Relaxed structures from a DFT study of these cases:
- a C dangling bond (backed by three C, a C on a Si site of the top layer) with N in place of the C near the interface of SiO2 on the polar faces of 4H-SiC (model 4)
- a C dangling bond (backed by three C, a C on a Si site of the top layer) near the interface of SiO2 on the polar faces of 4H-SiC (model 4)

They can include metastable forms and reference structures, such as a clean host or a free molecule. Learned potentials proposed many of the starting structures, and made any amorphous part.

A periodic cell (C91H7NO62Si118, charge +4), relaxed in r2SCAN:
279
Lattice="11.0972 0 0 -0.4268 11.089 0 -0.2095 -0.4619 25.8273" pbc="T T T"
C 10.222 9.211 0.545
C 8.883 4.125 0.634
C 7.184 9.957 0.639
C 1.649 0.394 0.699
C 9.742 1.13 0.705
C 6.715 1.924 0.684
C 0.76 3.331 0.702
C -0.044 6.279 0.747
C 2.199 8.562 0.735
C 4.191 10.669 0.731
C 3.767 2.579 0.816
C 5.925 4.706 0.783
C 2.953 5.535 0.766
C 8.05 7.036 0.775
C 5.069 7.735 0.816
Si 8.927 10.474 1.248
Si 6.313 0.173 1.251
Si 0.35 1.618 1.335
Si 8.45 2.385 1.289
Si 2.467 3.822 1.344
Si 10.587 4.573 1.332
Si 1.671 6.796 1.292
Si 9.77 7.533 1.302
Si 0.792 9.765 1.307
Si 3.342 0.852 1.367
Si 7.632 5.316 1.364
Si 4.638 6.017 1.362
Si 6.766 8.247 1.371
Si 5.436 3.057 1.51
Si 3.848 8.992 1.514
C 6.358 0.131 3.188
C 0.368 1.6 3.228
C 8.478 2.352 3.206
C 2.493 3.815 3.247
C 10.605 4.561 3.23
C 1.664 6.795 3.207
C 9.768 7.526 3.21
C 0.8 9.727 3.207
C 8.916 10.465 3.173
C 3.361 0.849 3.259
C 5.48 3.062 3.344
C 7.626 5.299 3.254
C 4.66 6.019 3.258
C 6.781 8.262 3.256
C 3.815 8.99 3.344
Si 9.759 1.104 3.842
Si -0.046 6.288 3.847
Si 10.191 9.234 3.849
Si 1.651 0.362 3.865
Si 6.793 1.834 3.882
Si 3.767 2.574 3.909
Si 0.789 3.324 3.867
Si 8.913 4.059 3.871
Si 5.935 4.795 3.912
Si 2.939 5.539 3.861
Si 8.07 7.022 3.873
Si 5.097 7.739 3.915
Si 2.084 8.495 3.886
Si 7.213 9.984 3.851
Si 4.238 10.726 3.895
C 9.755 1.107 5.744
C 2.932 5.549 5.748
C -0.056 6.289 5.741
C 10.186 9.247 5.742
C 7.205 9.989 5.75
C 1.649 0.367 5.754
C 6.784 1.842 5.772
C 3.777 2.582 5.785
C 0.787 3.325 5.754
C 8.908 4.061 5.76
C 5.929 4.804 5.785
C 8.058 7.025 5.761
C 5.078 7.759 5.787
C 2.075 8.506 5.765
C 4.228 10.728 5.776
Si 8.061 0.611 6.407
Si 5.078 1.353 6.407
Si 2.066 2.096 6.389
Si 10.185 2.826 6.398
Si 7.213 3.566 6.411
Si 4.215 4.313 6.385
Si 1.222 5.05 6.375
Si 9.339 5.786 6.39
Si 6.356 6.526 6.413
Si 3.363 7.269 6.395
Si 0.367 8.01 6.391
Si 8.482 8.751 6.391
Si 5.507 9.49 6.41
Si 2.512 10.23 6.393
Si 10.61 10.967 6.385
C -0.06 -0.113 8.284
C 8.056 0.614 8.309
C 5.077 1.35 8.31
C 2.07 2.106 8.283
C 10.185 2.826 8.309
C 7.211 3.568 8.312
C 4.218 4.311 8.272
C 1.224 5.051 8.265
C 9.332 5.785 8.283
C 6.34 6.53 8.3
C 3.361 7.271 8.285
C 0.366 8.014 8.286
C 8.476 8.752 8.286
C 5.502 9.492 8.313
C 2.512 10.233 8.288
Si 1.652 0.381 8.888
Si 9.753 1.1 8.948
Si 6.784 1.848 8.937
Si 3.786 2.589 8.857
Si 0.79 3.342 8.911
Si 8.92 4.068 8.945
Si 5.921 4.801 8.905
Si 2.932 5.539 8.876
Si -0.059 6.278 8.898
Si 8.047 7.022 8.905
Si 5.062 7.77 8.931
Si 2.08 8.504 8.905
Si 10.18 9.255 8.909
Si 7.212 9.983 8.948
Si 4.214 10.713 8.935
C 1.656 0.397 10.776
C 3.79 2.582 10.757
C 0.792 3.345 10.832
C 5.91 4.794 10.806
C 2.941 5.524 10.76
C -0.05 6.274 10.772
C 8.039 7.016 10.774
C 5.058 7.775 10.824
C 2.084 8.499 10.785
C 10.186 9.26 10.79
C 7.211 9.985 10.85
C 9.743 1.096 10.854
C 6.78 1.847 10.855
C 8.926 4.067 10.852
C 4.213 10.711 10.865
Si 2.522 3.803 11.339
Si 3.359 0.881 11.364
Si 0.352 1.609 11.424
Si 5.475 3.069 11.372
Si 7.621 5.293 11.433
Si 4.629 6.047 11.406
Si 1.659 6.76 11.375
Si 9.762 7.516 11.354
Si 0.809 9.75 11.379
Si 6.361 0.116 11.496
Si 8.489 2.352 11.51
Si 10.623 4.596 11.518
Si 6.78 8.256 11.451
Si 3.758 8.977 11.504
Si 8.915 10.448 11.539
C 1.711 6.683 13.216
C 9.761 7.505 13.172
C 0.871 9.816 13.22
C 0.328 1.612 13.275
C 7.562 5.259 13.311
C 4.609 6.057 13.271
C 6.789 8.244 13.338
C 6.364 0.111 13.388
C 3.426 1.142 13.398
C 8.445 2.358 13.429
C 5.203 2.988 13.4
C 2.722 3.588 13.357
C 10.669 4.602 13.521
C 3.739 9.002 13.477
N 3.778 2.582 13.552
C 8.925 10.412 13.567
Si 1.627 0.438 13.895
Si 5.8 4.814 13.922
Si 2.971 5.49 13.906
Si 8.103 7.011 13.857
Si 9.763 1.101 14.04
Si 6.735 1.817 14.048
Si 0.836 3.25 14.001
Si 0.013 6.48 13.977
Si 5.105 7.73 13.965
Si 1.915 8.431 13.968
Si 10.358 9.105 13.975
Si 4.235 10.764 14.013
Si 8.858 4.103 14.06
Si 7.15 9.924 14.099
C 0.397 8.019 15.177
O 1.5 0.454 15.528
O 5.626 4.884 15.533
O 2.791 5.366 15.507
O 8.426 6.958 15.459
O 0.896 3.01 15.626
O 5.367 7.485 15.563
O 4.251 10.712 15.637
O 10.06 1.22 15.657
O 6.89 1.933 15.652
O 8.581 4.333 15.665
O 6.741 9.858 15.704
Si 0.471 1.536 16.23
H 0.398 8.075 16.26
Si 8.435 5.726 16.532
Si 5.58 6.19 16.542
Si 5.44 10.22 16.659
Si 2.853 5.463 17.142
Si 6.7 1.868 17.275
O 7.012 5.995 17.314
O 9.763 5.712 17.418
O 1.4 6.08 17.507
O 4.254 6.254 17.464
O 6.262 0.363 17.602
O 5.479 2.865 17.577
O 0.579 1.452 17.8
O 4.837 9.187 17.758
O 3.152 4.085 17.922
O 8.008 2.073 18.21
Si -0.049 6.191 18.259
O -0.377 7.748 18.575
Si 4.432 3.415 18.68
O 10.479 10.372 19.143
Si 0.224 0.859 19.269
Si 4.563 9.589 19.329
O 3.93 -0.288 19.488
O 3.732 2.259 19.509
O 0.033 5.207 19.558
Si -0.029 8.941 19.616
O 5.363 4.306 19.685
O 1.575 8.988 19.733
O 10.1 1.775 19.825
Si 8.484 1.989 19.783
O 5.963 9.942 19.993
O 1.57 0.91 20.164
Si 3.189 0.941 20.219
O 2.226 6.446 20.224
O 4.018 8.325 20.185
O 7.906 3.392 20.398
Si 2.511 8 20.607
O 7.908 0.771 20.7
Si 1.073 5.424 20.762
Si 6.419 3.889 20.859
O 8.274 9.305 20.944
O 10.584 8.471 21.094
Si 7.059 10.348 21.062
O 1.817 4.136 21.414
O 5.796 2.592 21.6
O 8.553 6.757 21.709
O 3.634 1.063 21.787
Si 9.151 8.259 21.783
O 6.516 5.136 21.886
O 0.381 6.144 22.042
O 2.13 8.203 22.191
Si 4.562 2.153 22.517
O 6.541 10.077 22.59
Si 7.476 6.107 22.73
Si 2.458 4.372 22.9
O 3.793 3.502 22.985
Si 1.384 7.007 23.005
O 2.619 5.954 23.305
O 6.637 7.375 23.396
O 9.179 8.548 23.405
Si 6.25 8.943 23.7
O 5.195 1.529 23.896
O 8.229 5.187 23.89
O 7.657 2.549 24.047
O 4.648 9.018 23.965
O 2.97 -0.341 24.138
O 0.991 1.438 24.104
O 10.123 3.267 24.088
O 1.49 3.942 24.107
O -0.023 10.06 24.072
O 0.348 7.463 24.179
Si 8.652 3.745 24.546
Si 10.382 8.668 24.48
Si 1.469 0.01 24.651
Si 0.476 2.858 24.666
Si 6.27 2.273 24.835
Si 3.474 9.637 24.852
O 7.03 9.495 25.044
O 5.754 3.846 25.218
O 2.445 8.343 25.21
H 9.54 0.678 25.432
H 3.627 2.128 25.549
H 2.777 5.087 25.501
H -0.252 5.802 25.478
H 7.806 6.565 25.51
H 4.801 7.281 25.549

A periodic cell (C91H7NO62Si118, charge -1, net moment 1 μB), relaxed in r2SCAN:
279
Lattice="11.0972 0 0 -0.4268 11.089 0 -0.2095 -0.4619 25.8273" pbc="T T T"
C 8.884 4.119 0.64
C 10.213 9.213 0.552
C 1.647 0.392 0.708
C 9.739 1.121 0.716
C 6.712 1.914 0.683
C 0.762 3.327 0.709
C 7.178 9.959 0.686
C 4.182 10.663 0.739
C 3.769 2.573 0.826
C 5.921 4.713 0.807
C 2.948 5.532 0.776
C -0.043 6.277 0.758
C 8.047 7.03 0.786
C 5.073 7.734 0.824
C 2.185 8.558 0.763
Si 6.317 0.149 1.258
Si 0.352 1.606 1.345
Si 8.451 2.37 1.297
Si 10.594 4.568 1.341
Si 1.681 6.785 1.306
Si 9.77 7.518 1.309
Si 0.806 9.745 1.31
Si 8.921 10.457 1.26
Si 3.35 0.84 1.377
Si 2.48 3.815 1.356
Si 7.628 5.302 1.372
Si 4.646 6.004 1.364
Si 6.772 8.235 1.385
Si 5.446 3.054 1.516
Si 3.844 8.969 1.515
C 6.353 0.126 3.194
C 0.366 1.597 3.232
C 8.473 2.348 3.209
C 10.604 4.557 3.233
C 1.665 6.789 3.218
C 9.767 7.523 3.215
C 0.798 9.725 3.212
C 8.915 10.46 3.181
C 3.358 0.845 3.264
C 5.48 3.058 3.347
C 2.493 3.812 3.253
C 7.627 5.293 3.26
C 4.658 6.016 3.263
C 6.779 8.254 3.265
C 3.813 8.985 3.346
Si 9.753 1.103 3.843
Si 1.645 0.361 3.869
Si 6.783 1.831 3.889
Si 3.762 2.572 3.914
Si 0.785 3.324 3.872
Si 8.905 4.061 3.875
Si 5.928 4.797 3.914
Si 2.934 5.541 3.868
Si -0.051 6.29 3.85
Si 8.065 7.023 3.877
Si 5.089 7.741 3.918
Si 2.078 8.498 3.885
Si 10.187 9.238 3.853
Si 7.206 9.983 3.85
Si 4.233 10.725 3.899
C 9.755 1.101 5.738
C -0.056 6.284 5.739
C 10.187 9.242 5.742
C 7.206 9.982 5.746
C 1.649 0.365 5.753
C 6.783 1.835 5.774
C 3.778 2.577 5.782
C 0.788 3.32 5.752
C 8.907 4.055 5.758
C 5.928 4.797 5.784
C 2.932 5.543 5.75
C 8.059 7.018 5.761
C 5.079 7.752 5.785
C 2.075 8.503 5.762
C 4.228 10.723 5.776
Si 8.06 0.607 6.408
Si 5.072 1.352 6.422
Si 2.069 2.095 6.402
Si 10.181 2.823 6.399
Si 7.207 3.562 6.415
Si 4.211 4.306 6.399
Si 1.221 5.048 6.38
Si 9.337 5.781 6.39
Si 6.351 6.52 6.416
Si 3.361 7.267 6.396
Si 0.367 8.008 6.391
Si 8.482 8.747 6.39
Si 5.505 9.485 6.41
Si 2.512 10.23 6.397
Si 10.612 10.967 6.389
C -0.052 -0.115 8.28
C 8.06 0.605 8.301
C 5.073 1.35 8.312
C 2.074 2.107 8.282
C 10.179 2.821 8.294
C 7.207 3.56 8.307
C 4.214 4.303 8.273
C 1.221 5.048 8.258
C 9.331 5.778 8.277
C 6.339 6.518 8.295
C 3.36 7.269 8.275
C 0.368 8.01 8.28
C 8.482 8.744 8.281
C 5.507 9.483 8.303
C 2.516 10.234 8.282
Si 1.664 0.387 8.907
Si 9.759 1.097 8.947
Si 6.783 1.836 8.949
Si 3.783 2.588 8.925
Si 0.786 3.335 8.922
Si 8.915 4.058 8.943
Si 5.913 4.786 8.924
Si 2.932 5.534 8.89
Si -0.056 6.271 8.896
Si 8.045 7.011 8.903
Si 5.062 7.759 8.928
Si 2.085 8.507 8.902
Si 10.189 9.253 8.907
Si 7.215 9.974 8.943
Si 4.223 10.709 8.944
C 2.931 5.53 10.738
C 1.677 0.404 10.774
C 9.758 1.091 10.849
C 6.789 1.83 10.836
C 3.778 2.593 10.796
C 0.773 3.344 10.794
C 8.913 4.065 10.842
C 5.902 4.774 10.802
C -0.055 6.275 10.763
C 8.038 7.006 10.768
C 5.06 7.756 10.816
C 2.084 8.511 10.771
C 10.198 9.261 10.782
C 7.222 9.97 10.841
C 4.23 10.699 10.839
Si 9.762 7.517 11.342
Si 3.396 0.886 11.447
Si 0.381 1.624 11.425
Si 7.596 5.277 11.432
Si 4.612 6.014 11.405
Si 1.663 6.766 11.363
Si 6.778 8.243 11.438
Si 0.825 9.776 11.383
Si 6.369 0.106 11.486
Si 8.493 2.342 11.497
Si 5.469 3.035 11.458
Si 2.479 3.825 11.468
Si 10.618 4.588 11.513
Si 3.767 8.971 11.486
Si 8.925 10.448 11.523
C 1.665 6.799 13.193
C 9.736 7.539 13.158
C 0.871 9.87 13.227
C 0.38 1.649 13.28
C 2.367 3.916 13.256
C 7.519 5.257 13.313
C 4.575 6.004 13.271
C 6.779 8.229 13.328
C 6.39 0.086 13.389
C 3.532 0.988 13.369
C 8.504 2.35 13.417
C 5.37 2.896 13.382
C 10.567 4.649 13.51
C 3.754 8.945 13.453
C 8.938 10.422 13.547
Si 8.089 7 13.827
Si 1.736 0.5 13.896
Si 5.753 4.717 13.919
Si 2.858 5.514 13.859
Si -0.012 6.512 13.938
Si 5.087 7.673 13.929
Si 1.897 8.475 13.944
Si 10.363 9.138 13.945
Si 9.822 1.113 14.006
Si 6.803 1.814 14.019
N 4.134 2.243 13.978
Si 0.815 3.37 13.961
Si 8.83 4.121 14.029
Si 4.241 10.688 13.983
Si 7.168 9.914 14.071
C 0.374 8.05 15.169
O 8.423 6.961 15.442
O 1.557 0.546 15.542
O 5.605 4.871 15.55
O 2.779 5.546 15.505
O 10.081 1.189 15.644
O 0.8 3.104 15.621
O 5.365 7.486 15.552
O 4.28 10.587 15.626
O 6.983 1.871 15.651
O 8.566 4.329 15.665
O 6.809 9.832 15.709
Si 0.479 1.603 16.175
H 0.354 8.11 16.25
Si 8.427 5.727 16.497
Si 5.578 6.188 16.514
Si 5.483 10.164 16.623
Si 2.876 5.503 17.101
Si 6.735 1.812 17.236
O 7.015 6.007 17.304
O 9.749 5.732 17.422
O 4.282 6.267 17.495
O 6.261 0.32 17.588
O 5.543 2.834 17.588
O 1.422 6.086 17.567
O 0.563 1.504 17.772
O 4.904 9.154 17.783
O 3.191 4.097 17.857
O 8.026 1.997 18.221
Si -0.052 6.205 18.238
Si 4.461 3.425 18.618
O -0.377 7.766 18.578
O 10.494 10.396 19.127
Si 0.239 0.891 19.22
Si 4.58 9.611 19.313
O 3.929 -0.273 19.442
O 3.743 2.289 19.478
O 0.013 5.252 19.573
Si -0.028 8.962 19.605
O 5.374 4.315 19.657
O 1.575 9.007 19.744
O 10.119 1.782 19.836
Si 8.499 1.97 19.781
O 5.937 10.008 20.041
O 1.586 0.933 20.124
Si 3.206 0.967 20.176
O 2.239 6.468 20.243
O 4.019 8.365 20.198
O 7.911 3.381 20.375
Si 2.517 8.024 20.618
O 7.955 0.768 20.745
Si 6.425 3.895 20.828
Si 1.065 5.461 20.762
O 8.245 9.275 20.938
O 10.576 8.507 21.086
Si 7.063 10.353 21.097
O 1.79 4.158 21.406
O 5.797 2.609 21.58
O 3.654 1.074 21.746
O 8.58 6.752 21.72
Si 9.155 8.264 21.794
O 6.539 5.147 21.85
O 0.384 6.185 22.044
O 2.134 8.222 22.201
Si 4.569 2.162 22.506
O 6.566 10.082 22.622
Si 7.487 6.103 22.733
O 3.775 3.507 22.945
Si 2.437 4.375 22.896
Si 1.387 7.032 23.029
O 2.613 5.957 23.294
O 6.636 7.376 23.365
O 9.189 8.565 23.402
Si 6.253 8.944 23.736
O 5.203 1.545 23.875
O 8.232 5.169 23.875
O 4.644 9.033 23.949
O 7.653 2.546 24.045
O 2.971 -0.347 24.141
O 1.007 1.439 24.108
O 10.12 3.249 24.09
O 1.466 3.939 24.087
O -0.023 10.069 24.074
O 0.334 7.477 24.179
Si 10.373 8.686 24.515
Si 8.651 3.729 24.574
Si 1.476 0.007 24.681
Si 0.474 2.849 24.692
Si 6.269 2.275 24.856
Si 3.47 9.625 24.876
O 7.046 9.45 25.058
O 5.741 3.836 25.214
O 2.459 8.327 25.2
H 9.536 0.668 25.443
H 2.775 5.08 25.513
H -0.255 5.799 25.491
H 7.797 6.57 25.523
H 3.625 2.123 25.56
H 4.806 7.278 25.559

A periodic cell (C91H7NO62Si118, charge +1, net moment 1 μB), relaxed in HSE06:
279
Lattice="11.0972 0 0 -0.4268 11.089 0 -0.2095 -0.4619 25.8273" pbc="T T T"
C 10.215 9.212 0.567
C 1.644 0.393 0.733
C 9.738 1.124 0.735
C 6.71 1.919 0.705
C 0.761 3.33 0.729
C 8.884 4.124 0.662
C 7.175 9.962 0.678
C 3.769 2.575 0.85
C 5.923 4.715 0.822
C 2.945 5.535 0.797
C -0.041 6.282 0.781
C 8.047 7.031 0.809
C 5.07 7.737 0.845
C 2.185 8.564 0.778
C 4.18 10.666 0.765
Si 6.318 0.151 1.265
Si 8.45 2.375 1.308
Si 1.682 6.792 1.322
Si 9.771 7.521 1.324
Si 0.804 9.745 1.324
Si 8.919 10.457 1.262
Si 3.348 0.841 1.392
Si 0.35 1.609 1.359
Si 2.478 3.818 1.369
Si 10.593 4.571 1.354
Si 7.627 5.305 1.39
Si 4.646 6.005 1.376
Si 6.771 8.241 1.393
Si 5.446 3.057 1.533
Si 3.842 8.971 1.532
C 6.353 0.129 3.206
C 0.365 1.6 3.249
C 8.473 2.351 3.224
C 10.604 4.56 3.249
C 1.665 6.793 3.236
C 9.767 7.526 3.232
C 0.796 9.726 3.229
C 8.913 10.461 3.191
C 3.356 0.847 3.281
C 2.492 3.814 3.27
C 7.627 5.295 3.279
C 4.659 6.018 3.279
C 6.779 8.259 3.279
C 5.48 3.061 3.367
C 3.812 8.986 3.366
Si 9.751 1.104 3.843
Si 1.643 0.362 3.871
Si 6.784 1.833 3.889
Si 3.761 2.574 3.916
Si 0.784 3.326 3.874
Si 8.906 4.063 3.879
Si 5.928 4.799 3.918
Si 2.934 5.544 3.869
Si -0.051 6.293 3.854
Si 8.064 7.026 3.879
Si 5.089 7.743 3.921
Si 2.077 8.5 3.891
Si 10.185 9.241 3.855
Si 7.206 9.987 3.852
Si 4.233 10.727 3.899
C 9.754 1.104 5.749
C 1.647 0.365 5.764
C 6.784 1.838 5.782
C 3.778 2.578 5.793
C 0.787 3.322 5.762
C 8.909 4.057 5.771
C 5.93 4.801 5.795
C 2.932 5.545 5.76
C -0.056 6.285 5.751
C 8.059 7.021 5.771
C 5.078 7.755 5.797
C 2.074 8.503 5.776
C 10.185 9.244 5.752
C 7.204 9.986 5.756
C 4.227 10.725 5.784
Si 8.059 0.61 6.404
Si 5.075 1.352 6.408
Si 2.066 2.095 6.39
Si 10.184 2.824 6.396
Si 7.209 3.564 6.409
Si 4.213 4.311 6.386
Si 1.222 5.049 6.373
Si 9.337 5.784 6.386
Si 6.352 6.525 6.41
Si 3.361 7.268 6.392
Si 0.365 8.01 6.387
Si 8.479 8.751 6.385
Si 5.504 9.488 6.405
Si 2.511 10.23 6.391
Si 10.608 10.967 6.382
C -0.059 -0.115 8.282
C 8.056 0.611 8.307
C 5.077 1.347 8.307
C 2.072 2.104 8.28
C 10.185 2.822 8.306
C 7.211 3.565 8.312
C 4.219 4.306 8.27
C 1.224 5.047 8.264
C 9.332 5.782 8.283
C 6.339 6.525 8.299
C 3.361 7.266 8.284
C 0.365 8.011 8.285
C 8.476 8.75 8.284
C 5.502 9.489 8.311
C 2.512 10.231 8.287
Si 1.655 0.381 8.881
Si 9.755 1.097 8.936
Si 6.783 1.843 8.931
Si 3.788 2.584 8.867
Si 0.793 3.336 8.905
Si 8.92 4.062 8.932
Si 5.92 4.795 8.9
Si 2.936 5.531 8.869
Si -0.055 6.272 8.882
Si 8.046 7.017 8.89
Si 5.063 7.765 8.917
Si 2.083 8.501 8.89
Si 10.181 9.253 8.893
Si 7.211 9.98 8.935
Si 4.216 10.711 8.928
C 3.793 2.577 10.748
C 2.942 5.516 10.746
C 1.66 0.395 10.762
C 9.746 1.093 10.849
C 6.781 1.845 10.842
C 0.794 3.342 10.816
C 8.927 4.065 10.843
C 5.911 4.789 10.795
C -0.048 6.27 10.759
C 8.039 7.014 10.764
C 5.058 7.769 10.816
C 2.084 8.496 10.773
C 10.187 9.259 10.777
C 7.211 9.983 10.843
C 4.215 10.707 10.85
Si 1.667 6.75 11.35
Si 9.764 7.513 11.325
Si 3.365 0.881 11.382
Si 0.362 1.608 11.404
Si 5.472 3.062 11.393
Si 2.526 3.792 11.363
Si 7.618 5.288 11.412
Si 4.628 6.035 11.387
Si 6.779 8.253 11.429
Si 0.813 9.754 11.354
Si 6.358 0.118 11.477
Si 8.487 2.348 11.49
Si 10.63 4.588 11.495
Si 3.76 8.977 11.481
Si 8.916 10.446 11.52
C 9.761 7.506 13.143
C 1.715 6.678 13.193
C 0.872 9.817 13.197
C 0.34 1.613 13.262
C 2.699 3.611 13.318
C 7.566 5.26 13.295
C 4.608 6.044 13.259
C 6.788 8.243 13.321
C 6.358 0.117 13.378
C 3.422 1.113 13.356
C 8.449 2.36 13.415
C 5.235 2.993 13.363
C 10.674 4.605 13.5
C 3.736 8.995 13.458
C 8.927 10.41 13.549
N 3.782 2.577 13.564
Si 8.106 7.01 13.821
Si 1.651 0.441 13.87
Si 5.803 4.794 13.895
Si 2.964 5.465 13.882
Si 0.015 6.48 13.934
Si 5.099 7.722 13.932
Si 1.913 8.425 13.925
Si 10.363 9.105 13.936
Si 9.772 1.103 14.007
Si 6.726 1.837 14.024
Si 0.86 3.26 13.972
Si 8.87 4.109 14.026
Si 4.216 10.768 13.983
Si 7.144 9.929 14.072
C 0.397 8.015 15.137
O 8.44 6.969 15.427
O 1.499 0.451 15.508
O 5.642 4.892 15.513
O 2.807 5.396 15.498
O 5.367 7.493 15.538
O 10.06 1.213 15.631
O 6.904 1.928 15.639
O 0.891 3.009 15.604
O 8.609 4.35 15.642
O 4.246 10.69 15.615
O 6.742 9.857 15.687
Si 0.469 1.533 16.187
H 0.401 8.073 16.218
Si 8.454 5.742 16.493
Si 5.598 6.198 16.503
Si 5.435 10.213 16.627
Si 2.882 5.476 17.117
Si 6.709 1.852 17.248
O 7.033 6.013 17.278
O 9.775 5.74 17.401
O 4.284 6.26 17.447
O 1.426 6.079 17.509
O 6.249 0.356 17.574
O 5.505 2.862 17.574
O 0.567 1.448 17.766
O 4.839 9.2 17.757
O 3.187 4.102 17.904
O 8.004 2.033 18.21
Si -0.03 6.205 18.237
O -0.348 7.764 18.553
Si 4.459 3.424 18.663
O 10.497 10.377 19.13
Si 0.234 0.866 19.236
Si 4.566 9.606 19.323
O 3.932 -0.273 19.49
O 3.744 2.272 19.484
O 0.039 5.239 19.549
Si -0.025 8.946 19.611
O 5.388 4.307 19.674
O 10.102 1.763 19.805
Si 8.484 1.963 19.779
O 1.574 8.998 19.75
O 5.956 9.959 20.003
O 1.581 0.935 20.127
Si 3.2 0.966 20.212
O 2.232 6.459 20.227
O 4.012 8.344 20.176
O 7.911 3.371 20.381
Si 2.513 8.01 20.619
O 7.924 0.753 20.712
Si 1.068 5.451 20.764
Si 6.436 3.891 20.856
O 8.257 9.289 20.953
O 10.563 8.478 21.072
Si 7.051 10.336 21.089
O 1.787 4.153 21.413
O 5.801 2.603 21.59
O 8.564 6.759 21.737
O 3.641 1.098 21.773
Si 9.15 8.263 21.805
O 6.546 5.144 21.865
O 0.377 6.178 22.031
O 2.133 8.201 22.195
Si 4.573 2.179 22.525
O 6.532 10.064 22.604
Si 7.479 6.109 22.754
O 3.792 3.535 22.934
Si 2.436 4.37 22.902
Si 1.375 7.019 23.023
O 2.591 5.948 23.301
O 6.626 7.379 23.383
O 9.2 8.567 23.409
Si 6.237 8.944 23.744
O 5.202 1.573 23.896
O 8.219 5.178 23.9
O 4.633 9.034 23.976
O 0.965 1.423 24.136
O 7.657 2.554 24.075
O 10.123 3.281 24.115
O 1.492 3.902 24.099
O -0.011 10.055 24.096
O 2.968 -0.339 24.173
O 0.335 7.466 24.18
Si 10.38 8.677 24.523
Si 8.649 3.743 24.593
Si 1.468 0.005 24.703
Si 0.468 2.847 24.708
Si 6.272 2.288 24.879
Si 3.462 9.628 24.902
O 7.03 9.454 25.066
O 2.45 8.336 25.237
O 5.747 3.842 25.251
H 9.538 0.676 25.463
H 2.767 5.082 25.534
H -0.251 5.809 25.514
H 7.8 6.561 25.546
H 3.63 2.122 25.585
H 4.799 7.286 25.581
